Relaxed structures from a DFT study of interstitial H near the interface of amorphous HfO2 on amorphous InGaZnO4

They can include metastable forms and reference structures, such as a clean host or a free molecule. Learned potentials proposed many of the starting structures, and made any amorphous part.

A periodic cell (Ga40HHf80In40O320Zn40, charge -1), relaxed in HSE06:
521
Lattice="11 11 0 -11 11 0 0 0 26.3517" pbc="T T T"
O -4.945 8.401 0.083
O 6.055 8.443 0.11
O -3.077 12.079 0.051
O 7.915 12.065 0.055
In -9.265 9.314 0.217
In 1.713 9.357 0.259
O 4.424 16.671 0.289
O 4.352 5.755 0.432
O -5.816 11.091 0.474
O 5.153 11.142 0.495
O -7.559 8.255 0.613
Ga 0.872 4.322 0.728
O 3.426 8.304 0.653
Ga 0.861 15.284 0.726
In -1.429 2.129 0.914
O -0.589 5.614 0.886
In -1.383 13.073 0.942
O -0.599 16.568 0.868
Zn -5.789 13.027 1.024
O 0.189 7.991 1.121
Zn 5.203 13.065 1.063
O 0.292 18.91 1.135
O -3.341 9.792 1.492
O 7.677 9.79 1.511
O -3.798 5.424 1.649
Zn -4.029 7.481 1.567
Zn 6.978 7.493 1.585
O -3.81 16.424 1.671
In -6.166 9.571 1.8
In 4.846 9.575 1.795
In -1.311 9.515 1.877
O -10.231 10.235 1.861
O 0.722 10.32 1.859
In -9.126 11.992 1.947
O 0.663 13.764 1.94
In -1.28 20.536 1.869
O 0.785 2.817 1.995
O 1.843 5.354 1.994
In 1.912 12.062 1.973
O 1.874 16.31 1.971
In 3.674 17.559 1.967
Zn -3.742 11.595 2.073
Zn 7.282 11.607 2.063
Ga -2.002 5.502 2.223
In 3.622 6.614 2.206
O -7.367 13.097 2.237
Ga -1.992 16.495 2.197
O -2.228 7.448 2.296
O 3.652 13.213 2.333
O -2.196 18.444 2.269
Ga 0.633 6.758 2.446
O -4.409 13.415 2.39
O 6.639 13.43 2.368
Ga 0.696 17.705 2.476
O -1.738 3.646 2.608
O 9.3 11.825 2.64
O -1.786 14.661 2.633
O -5.7 7.767 2.744
O -1.783 11.871 2.697
O 5.348 7.752 2.765
O 3.189 10.436 2.799
Zn 2.961 3.751 2.905
O -7.81 10.367 2.853
Zn -4.804 15.225 2.902
Zn 6.262 15.221 2.971
O 1.967 7.83 3.082
Zn 3.126 14.881 3.143
O 2.06 18.692 3.239
O 4.623 16.168 3.334
O -5.15 10.823 3.399
O 5.868 10.821 3.368
O 4.496 4.887 3.453
O -0.542 5.919 3.622
Ga -9.38 9.541 3.622
Ga 1.615 9.615 3.559
O -0.538 16.911 3.617
Zn -6.782 11.87 3.738
In 0.117 3.857 3.784
Zn 4.245 11.866 3.764
In 0.076 14.788 3.773
O -0.774 9.274 3.934
Zn -2.863 13.444 3.862
Zn 8.195 13.454 3.876
O -0.635 20.244 3.923
O -9.769 11.539 4.118
O 1.173 11.578 4.106
O -3.314 5.904 4.45
In -1.961 7.583 4.52
O -3.361 16.975 4.523
H 2.765 17.855 4.474
In -1.88 18.563 4.492
O 2.003 3.991 4.591
In -5.306 6.959 4.595
In -0.852 11.336 4.616
In 10.197 11.347 4.592
O 1.91 14.988 4.628
In 5.775 7.213 4.741
Ga 6.853 10.372 4.827
O 3.654 6.851 4.92
O 7.309 8.636 4.915
Ga -4.214 10.284 4.868
O -3.846 8.533 4.951
O 6.84 14.304 5.009
O -4.246 14.252 5.058
O -0.765 2.628 5.176
O 8.192 11.667 5.199
O -0.877 13.624 5.189
O 3.371 17.65 5.238
O -2.869 11.581 5.262
O 1.972 9.372 5.414
O -7.277 12.625 5.428
In 3.62 4.864 5.54
O -8.989 9.345 5.495
O 3.792 12.268 5.538
Ga -3.749 4.838 5.903
Ga -3.785 15.814 5.884
In 3.558 15.392 5.955
Ga 2.973 8.016 6.127
In 1.955 11.526 6.122
In -9.013 11.584 6.123
Zn -5.585 13.117 6.068
Zn 5.258 13.455 6.11
O 5.606 5.642 6.29
O -5.299 5.778 6.313
O -5.055 11.024 6.353
O 6.074 11.001 6.359
Ga 2.924 19.027 6.404
O -1.134 7.486 6.463
O -0.086 10.721 6.521
O -1.129 18.494 6.468
O -0.075 21.753 6.511
O 4.73 8.481 6.68
O -6.337 8.462 6.824
Zn 0.342 8.764 6.774
Zn 0.287 19.819 6.812
Ga -0.384 3.047 6.933
Ga -0.419 14.05 6.931
Ga 7.665 11.963 7.05
Ga -3.287 11.933 7.098
O 0.046 4.76 7.426
O -2.702 4.902 7.428
O 1.794 7.407 7.379
Ga 4.827 10.183 7.415
O -2.756 15.905 7.412
Ga -6.17 10.145 7.522
O -0.031 15.764 7.473
O 0.975 1.919 7.614
O 3.281 4.511 7.558
Ga -1.266 6.086 7.6
O 0.944 12.921 7.602
Ga -1.329 17.098 7.601
O 1.707 18.527 7.647
O -1.832 2.179 7.745
Zn 5.517 6.992 7.724
O 3.064 10.603 7.723
O -7.921 10.687 7.743
O -4.561 13.204 7.714
O 6.447 13.245 7.694
Zn -5.415 7 7.778
O -1.851 13.16 7.764
O 2.897 15.417 7.992
Zn 1.722 5.597 8.084
O -2.553 10.596 8.126
O 8.42 10.625 8.099
Zn 1.528 16.731 8.353
In -0.603 11.412 8.464
In 10.333 11.431 8.454
O 7.162 7.3 8.686
O -3.803 7.299 8.767
In -3.233 3.441 8.926
O 0.55 9.525 8.854
In -3.231 14.443 8.918
O 0.51 20.611 8.888
O 5.675 10.389 9.022
Zn 2.072 13.677 8.97
O -5.284 10.42 9.082
Zn 2 2.257 9.176
Ga 4.181 4.537 9.25
O 4.486 6.435 9.255
O -0.78 6.666 9.341
In -3.456 9.213 9.314
In 7.49 9.223 9.253
Ga -8.694 9.989 9.306
Ga 2.336 9.979 9.302
O 4.494 17.439 9.312
O -0.756 17.671 9.348
Zn 5.5 12.357 9.439
Zn -5.529 12.407 9.457
Ga 4.151 15.562 9.472
O -7.098 13.69 9.552
O 3.991 13.667 9.581
O -7.388 8.932 10.041
O 3.598 8.874 10.044
O -4.926 15.482 9.996
O 2.373 5.393 10.113
Ga -0.137 8.323 10.079
O 6.087 15.501 10.1
Ga -0.158 19.368 10.09
O -8.868 11.475 10.318
O -3.855 12.97 10.297
O 7.151 12.96 10.294
O 2.365 16.522 10.316
O 2.113 11.405 10.362
O -0.961 11.939 10.419
O 10.048 11.95 10.429
In 6.297 6.603 10.538
O -2.017 3.971 10.601
In -4.675 6.614 10.596
Ga 3.126 7.122 10.556
O -1.747 9.022 10.64
O -2.041 14.975 10.599
Ga 3.152 18.205 10.641
O -1.793 20.032 10.604
Ga -1.407 5.691 10.793
O 1.392 13.829 10.83
Ga -1.411 16.691 10.797
O 1.329 2.759 10.958
O 1.348 7.886 11.087
O -4.541 8.801 11.122
O 6.447 8.77 11.087
Ga 4.87 9.825 11.117
Ga -6.098 9.88 11.115
O 1.348 18.998 11.091
O 5.027 11.639 11.314
O -5.975 11.704 11.329
In -2.723 11.677 11.381
In 8.28 11.672 11.383
Zn 0.6 11.597 11.538
In 3.326 12.8 11.48
Zn 0.607 0.639 11.571
Ga 1.677 4.412 11.641
In -7.644 12.855 11.583
O -2.864 17.437 11.617
O -2.831 6.446 11.655
Zn -4.256 14.371 11.692
Zn 6.726 14.357 11.715
Ga 1.698 15.403 11.705
O -0.032 5.205 11.917
O 4.524 6.721 11.87
O -6.435 6.769 11.948
O -0.062 16.18 11.931
O 3.54 14.906 12.103
O 3.463 3.92 12.158
In -1.187 3.252 12.467
In -1.188 14.246 12.457
In -2.464 19.459 12.537
In -2.416 8.467 12.581
O 0.245 9.948 12.581
O 0.223 20.982 12.581
O -6.787 9.441 12.788
O 4.204 9.397 12.806
Ga 4.442 5.223 12.895
O -3.085 13.186 12.899
O 7.898 13.182 12.904
Ga 4.458 16.213 12.904
Ga 1.028 8.33 12.964
O -2.954 10.528 13.032
O 8.048 10.518 13.033
Ga 1.002 19.364 12.973
O -0.253 1.6 13.216
O -0.202 12.606 13.168
O -4.837 15.528 13.159
O 6.186 15.544 13.2
O -8.386 12.036 13.332
O 2.658 12.06 13.317
O -0.65 18.493 13.349
O -0.628 7.487 13.38
O 1.972 17.731 13.441
O 1.991 6.708 13.454
Zn -5.499 8.254 13.466
Zn 5.509 8.27 13.512
O 1.164 3.935 13.605
O 1.218 14.954 13.588
Zn -3.25 5.826 13.743
Zn -3.266 16.801 13.714
O 7.21 7.639 13.846
O -3.783 7.663 13.86
O -1.629 4.617 14.006
Zn -0.707 10.763 13.968
Zn 10.234 10.756 13.965
O -1.624 15.608 13.999
Hf 0.214 5.733 14.134
Zn -7.745 10.343 14.148
Zn 3.255 10.356 14.136
Hf 0.197 16.747 14.119
Hf 1.409 2.14 14.472
Hf 1.447 13.144 14.453
Hf -3.583 11.982 14.635
Hf 7.402 11.989 14.639
O 4.246 5.529 14.72
O 1.836 8.871 14.741
O 4.227 16.513 14.728
O 1.821 19.88 14.739
O -5.352 13.273 15.094
O 5.653 13.272 15.094
Hf 2.976 7.158 15.263
O -6.302 8.216 15.311
O 4.71 8.213 15.348
Hf 2.966 18.156 15.25
O -2.028 10.912 15.385
O 8.94 10.901 15.406
Hf -5.345 15.251 15.412
Hf 5.664 15.253 15.403
O -10.349 11.332 15.522
O 0.674 11.34 15.503
O -3.669 5.23 15.716
O -4.915 10.845 15.727
O 6.074 10.841 15.729
O -2.561 13.373 15.717
O 8.426 13.374 15.726
O -3.667 16.203 15.669
O 1.644 5.682 15.828
O 1.626 16.689 15.812
O 0.085 2.802 15.949
O -0.801 6.021 15.923
O -8.133 13.623 15.856
O 2.879 13.632 15.85
O 0.105 13.814 15.919
O -0.814 17.029 15.909
O -7.66 10.749 16.056
O 3.333 10.756 16.052
Hf -1.814 4.28 16.203
Hf -1.823 15.285 16.192
Hf -6.481 12.268 16.536
Hf 4.517 12.271 16.532
Hf -1.01 1.165 16.579
Hf -0.987 12.182 16.567
Hf -9.693 9.754 16.714
Hf 1.318 9.754 16.708
Hf -5.165 9.037 16.757
Hf 5.843 9.045 16.786
O -3.484 8.059 16.926
O 7.517 8.052 16.943
O 2.403 7.87 17.136
O -0.189 8.271 17.128
O 2.398 18.873 17.126
O -0.197 19.272 17.131
O -5.613 15.301 17.35
O 5.38 15.286 17.337
Hf 0.604 6.424 17.443
Hf 0.59 17.421 17.433
Hf 1.765 3.36 17.487
Hf 1.762 14.359 17.474
O -0.122 15.348 17.648
O -0.11 4.349 17.658
O -0.509 10.618 17.796
O 10.483 10.613 17.816
O -5.9 7.417 17.899
O 5.101 7.421 17.929
O -2.684 4.607 17.97
O -5.144 12.486 18.044
O 5.852 12.474 18.043
O -2.696 15.63 17.96
Hf -4.24 6.11 18.127
Hf -1.953 8.763 18.124
Hf -1.956 19.762 18.141
Hf -4.254 17.117 18.17
O -1.665 1.971 18.313
O -1.667 12.981 18.291
O -7.525 13.288 18.265
O 3.473 13.287 18.26
O -8.744 10.28 18.351
O 2.262 10.267 18.352
O -5.895 9.934 18.499
O 5.104 9.932 18.521
O 2.099 16.16 18.535
O 2.112 5.154 18.552
O -3.033 10.409 18.55
O 7.96 10.405 18.563
O 1.032 12.983 18.642
O 1.035 2.005 18.683
Hf -7.452 8.512 18.998
Hf 3.549 8.51 19.021
Hf 5.229 14.218 19.143
O -2.854 7.181 19.179
Hf -5.777 14.222 19.163
O -2.872 18.198 19.213
Hf -1.155 3.756 19.303
O -0.396 6.142 19.319
Hf -1.172 14.769 19.295
O -0.413 17.151 19.313
Hf -1.313 11.407 19.631
O -5.153 5.3 19.677
O 1.676 7.776 19.688
Hf -4.678 11.259 19.734
Hf 9.684 11.402 19.654
Hf 2.557 11.846 19.678
Hf -8.435 11.853 19.688
O -5.157 16.301 19.714
O 1.671 18.784 19.681
Hf 6.319 11.257 19.75
O -1.005 8.998 19.946
O -1.011 20.003 19.965
O -4.156 13.519 20.182
O 6.84 13.499 20.178
Hf 1.389 5.772 20.371
O -6.433 12.282 20.369
O 4.558 12.271 20.369
Hf 1.379 16.776 20.357
O -2.353 4.756 20.525
O -2.362 15.769 20.529
O -6.731 7.603 20.635
O -7.994 9.931 20.606
O 3.004 9.931 20.615
O -10.46 11.178 20.617
O 0.538 11.175 20.602
O 0.427 4.042 20.731
O 4.265 7.603 20.666
O -1.274 13.188 20.731
O 0.419 15.044 20.712
O -1.282 2.189 20.763
O -6.821 14.836 20.803
O 4.174 14.831 20.765
Hf -1.729 6.66 20.892
O -2.883 11.173 20.909
O 8.115 11.169 20.926
Hf -1.742 17.67 20.914
Hf 0.803 9.13 21.03
Hf 0.807 20.131 21.031
O -4.999 9.92 21.421
O 5.999 9.925 21.447
O -8.714 13.004 21.393
O 2.275 13.006 21.377
Hf 4.676 5.731 21.605
Hf 4.686 16.722 21.557
Hf -3.458 3.541 21.742
O 0.168 7.033 21.736
O 0.163 18.03 21.735
O -3.057 7.825 21.836
Hf -3.467 14.563 21.752
Hf 0.395 2.241 21.879
Hf 0.385 13.243 21.869
O -3.067 18.824 21.875
O 2.552 5.933 21.983
O 2.554 16.937 21.956
O -4.472 5.216 22.248
Hf -6.804 9.233 22.231
Hf 4.192 9.238 22.259
Hf -6.863 13.339 22.329
Hf 4.136 13.326 22.297
O -4.488 16.222 22.297
Hf -3.086 9.771 22.367
Hf 7.915 9.774 22.394
O 2.085 8.695 22.597
O -0.915 9.552 22.551
O 2.087 19.688 22.59
O -0.912 20.558 22.569
O -2.027 5.614 22.832
O -6.939 11.232 22.833
O 4.049 11.24 22.848
O -2.053 16.614 22.849
O -4.822 13.44 22.899
O 6.17 13.428 22.887
O -5.906 7.388 23.051
O 5.095 7.406 23.095
O 4.152 4.287 23.223
O -2.239 13.862 23.207
O 4.16 15.283 23.165
O -2.278 2.887 23.253
Hf 1.54 6.969 23.441
O 0.607 11.813 23.441
Hf 1.538 17.96 23.428
O 0.614 0.814 23.456
O 0.408 3.384 23.535
Hf -3.705 6.718 23.531
O 0.424 14.394 23.517
Hf -3.74 17.729 23.579
O -2.483 11.107 23.996
O 8.529 11.102 24.023
O -3.747 8.762 24.086
O 7.278 8.768 24.12
O -7.746 13.099 24.296
O 3.268 13.138 24.287
Hf -1.299 15.413 24.325
Hf -1.312 4.422 24.351
Hf -0.593 10.398 24.359
Hf -0.584 21.41 24.372
O -7.007 9.269 24.468
O 3.975 9.293 24.502
O 0.115 6.018 24.584
O -4.869 11.325 24.59
O 6.137 11.307 24.596
Hf -3.63 12.975 24.551
Hf 7.322 12.997 24.582
O 0.107 17.019 24.58
O 2.962 6.361 24.687
O 2.969 17.337 24.655
O -5.045 5.857 24.823
O 0.633 8.637 24.892
Hf -6.865 11.238 24.863
Hf 4.139 11.261 24.885
O -5.106 16.878 24.903
O 0.631 19.621 24.884
Hf 1.206 2.059 25.006
Hf 1.191 13.042 24.999
Hf 3.962 15.301 25.117
Hf 3.985 4.381 25.188
O -2.46 6.352 25.213
Hf -6.376 7.407 25.217
O -2.478 17.388 25.245
Hf 4.577 7.448 25.32
O -2.824 14.657 25.484
O -2.792 3.628 25.569
O 5.533 14.064 25.745
Hf -0.821 7.276 25.849
Hf -3.712 10.019 25.771
Hf 7.317 10.027 25.787
O -5.485 14.113 25.792
O -0.179 0.79 25.927
O -0.274 3.329 25.94
O -1.699 9.232 25.859
O -0.194 11.76 25.901
O -0.301 14.3 25.913
Hf -0.809 18.259 25.876
O -1.653 20.241 25.913
O 2.248 3.695 26
O 2.226 14.676 25.983
O -8.604 11.354 26.121
O 2.387 11.412 26.127
Zn -4.217 4.793 26.235
Zn -4.197 15.789 26.245
